Relaxed structures: I41/amd HfSiO4(100) on P42/mnm MgF2(110)

1 cell of HfSiO4(100) on 2 of MgF2(110), with [001] along [001]; the film is strained by +1.5% and −1.1% in the plane and −0.1% along its normal. The learned potential PET-MAD placed the film on the substrate, for up to three pairs of terminations. DFT then relaxed up to 6 Å on each side of the interface, with the rest of the substrate held and the rest of the film rigid, and the same atoms of each slab alone.

The interface (48 F, 12 Hf, 24 Mg, 48 O and 12 Si atoms), relaxed in r2SCAN+rVV10:
144
Lattice="6.0533 0 0 0 6.4861 0 0 0 51.84" pbc="T T F"
F 3.024 0.006 6.589
F 6.051 0.006 6.589
Mg 1.512 0.001 7.739
Mg 4.538 0.001 7.739
F 1.515 2.018 7.787
F 4.542 2.018 7.787
F 1.515 4.469 7.776
F 4.542 4.469 7.776
Mg 0.002 3.244 7.994
Mg 3.028 3.244 7.994
F 3.025 6.482 9.145
F 6.051 6.482 9.145
F 0 3.248 9.901
F 3.027 3.248 9.901
Mg 0 0 11.118
Mg 3.027 0 11.118
F 1.514 1.288 11.151
F 4.54 1.288 11.151
Mg 1.513 3.245 11.198
Mg 4.54 3.245 11.198
F 1.514 5.201 11.156
F 4.541 5.201 11.156
F 0 3.243 12.449
F 3.027 3.243 12.449
F 0 0 13.133
F 3.027 0 13.133
Mg 1.513 0 14.412
Mg 4.54 0 14.412
F 1.513 1.963 14.412
F 4.54 1.963 14.412
Mg 0 3.243 14.412
Mg 3.027 3.243 14.412
F 1.513 4.523 14.412
F 4.54 4.523 14.412
F 0 0 15.692
F 3.027 0 15.692
F 0 3.243 16.375
F 3.027 3.243 16.375
Mg 0 0 17.655
Mg 3.027 0 17.655
F 1.513 1.28 17.655
F 4.54 1.28 17.655
Mg 1.513 3.243 17.655
Mg 4.54 3.243 17.655
F 1.513 5.206 17.655
F 4.54 5.206 17.655
F 0 3.243 18.935
F 3.027 3.243 18.935
F 0 0 19.619
F 3.027 0 19.619
F 1.529 4.515 20.831
F 1.496 1.947 20.933
Mg 3.013 3.233 20.918
Mg 0.017 3.264 20.938
F 4.525 4.51 20.909
Mg 1.534 6.469 20.88
Mg 4.512 6.479 20.915
F 4.558 1.962 20.989
F 0.021 6.303 22.086
F 2.986 0.004 22.265
F 2.963 3.337 22.867
F 0.077 3.394 22.967
F 4.738 1.131 23.911
Mg 6.049 6.25 23.947
Mg 4.529 3.154 24.022
F 1.244 1.214 24.248
Mg 2.984 0.233 24.378
F 1.539 5.193 24.366
F 4.466 5.199 24.445
Mg 1.551 3.201 24.514
F 3.212 2.379 25.107
F 5.716 3.236 25.601
O 2.764 0.139 26.483
O 1.83 3.567 26.594
O 0.357 5.527 27.534
Si 1.556 0.177 27.57
O 0.418 1.369 27.565
O 4.103 2.22 27.724
Hf 0.027 3.436 27.679
Si 3.002 3.437 27.68
O 4.147 4.612 27.678
Hf 4.509 0.188 27.795
O 2.532 0.155 28.901
O 1.954 3.425 28.956
O 4.93 0.173 29.776
O 5.623 3.425 29.761
Hf 2.968 0.175 30.978
Si 6.015 0.176 30.997
O 1.05 1.377 30.983
O 3.437 2.209 30.977
Hf 1.493 3.419 30.973
Si 4.527 3.418 30.967
O 3.436 4.627 30.98
O 1.05 5.461 30.989
O 4.924 0.177 32.189
O 5.598 3.419 32.189
O 2.571 0.175 33.042
O 1.897 3.42 33.042
Si 1.486 0.176 34.253
Hf 4.509 0.176 34.253
O 0.384 1.369 34.253
O 4.085 2.225 34.253
Si 2.983 3.42 34.253
Hf 6.013 3.419 34.253
O 4.085 4.613 34.253
O 0.382 5.47 34.253
O 2.571 0.176 35.464
O 1.897 3.42 35.463
O 4.924 0.177 36.317
O 5.598 3.418 36.316
Hf 2.987 0.176 37.527
Si 6.01 0.177 37.527
O 1.059 1.37 37.528
O 3.409 2.227 37.528
Hf 1.482 3.419 37.527
Si 4.512 3.419 37.527
O 3.41 4.612 37.527
O 1.058 5.468 37.527
O 4.924 0.177 38.738
O 5.598 3.419 38.738
O 2.571 0.175 39.591
O 1.897 3.42 39.591
Si 1.494 0.175 40.801
Hf 4.53 0.177 40.809
O 0.403 1.378 40.795
O 4.065 2.216 40.796
Si 2.974 3.419 40.802
Hf 5.992 3.419 40.809
O 4.064 4.622 40.797
O 0.403 5.459 40.797
O 2.59 0.177 42.012
O 1.876 3.418 42.011
O 4.992 0.176 42.849
O 5.531 3.418 42.85
Hf 3.071 0.175 44.021
Hf 1.395 3.418 44.022
Si 5.981 0.175 44.198
O 1.088 1.351 44.207
O 3.379 2.243 44.206
Si 4.54 3.417 44.197
O 3.379 4.592 44.203
O 1.09 5.488 44.205
O 4.771 0.175 45.246
O 5.749 3.42 45.246

The strained slab of I41/amd HfSiO4(100) alone (12 Hf, 48 O and 12 Si atoms), relaxed in r2SCAN+rVV10:
72
Lattice="6.0533 0 0 0 6.4861 0 0 0 32" pbc="T T F"
O 2.73 0.189 6.65
O 1.737 3.431 6.65
Si 1.514 0.188 7.696
O 0.35 1.361 7.691
O 4.117 2.258 7.691
Si 2.954 3.431 7.696
O 4.117 4.604 7.69
O 0.35 5.501 7.691
Hf 4.431 0.188 7.865
Hf 0.037 3.431 7.866
O 2.501 0.188 9.043
O 1.967 3.431 9.043
O 4.902 0.188 9.878
O 5.62 3.431 9.878
Hf 2.965 0.188 11.085
Si 6.001 0.189 11.089
O 1.037 1.394 11.091
O 3.431 2.226 11.091
Hf 1.503 3.432 11.085
Si 4.52 3.431 11.089
O 3.431 4.637 11.091
O 1.037 5.469 11.091
O 4.924 0.189 12.299
O 5.597 3.431 12.299
O 2.571 0.188 13.152
O 1.897 3.432 13.152
Si 1.486 0.188 14.363
Hf 4.509 0.189 14.363
O 0.384 1.382 14.363
O 4.084 2.238 14.363
Si 2.983 3.432 14.363
Hf 6.013 3.432 14.363
O 4.085 4.625 14.363
O 0.382 5.482 14.363
O 2.571 0.188 15.573
O 1.897 3.432 15.573
O 4.924 0.189 16.427
O 5.597 3.431 16.426
Hf 2.987 0.189 17.637
Si 6.01 0.189 17.637
O 1.059 1.382 17.637
O 3.409 2.239 17.637
Hf 1.482 3.432 17.637
Si 4.512 3.431 17.637
O 3.41 4.625 17.637
O 1.058 5.481 17.637
O 4.924 0.189 18.848
O 5.597 3.431 18.848
O 2.571 0.188 19.701
O 1.897 3.432 19.701
Si 1.493 0.187 20.911
Hf 4.53 0.189 20.919
O 0.403 1.39 20.905
O 4.065 2.228 20.906
Si 2.974 3.431 20.912
Hf 5.991 3.431 20.918
O 4.064 4.635 20.907
O 0.403 5.471 20.906
O 2.59 0.189 22.122
O 1.875 3.43 22.12
O 4.992 0.189 22.959
O 5.531 3.43 22.96
Hf 3.071 0.188 24.131
Hf 1.395 3.431 24.131
Si 5.981 0.188 24.308
O 1.088 1.363 24.317
O 3.378 2.256 24.316
Si 4.54 3.43 24.307
O 3.379 4.605 24.313
O 1.09 5.5 24.315
O 4.771 0.188 25.356
O 5.749 3.433 25.356
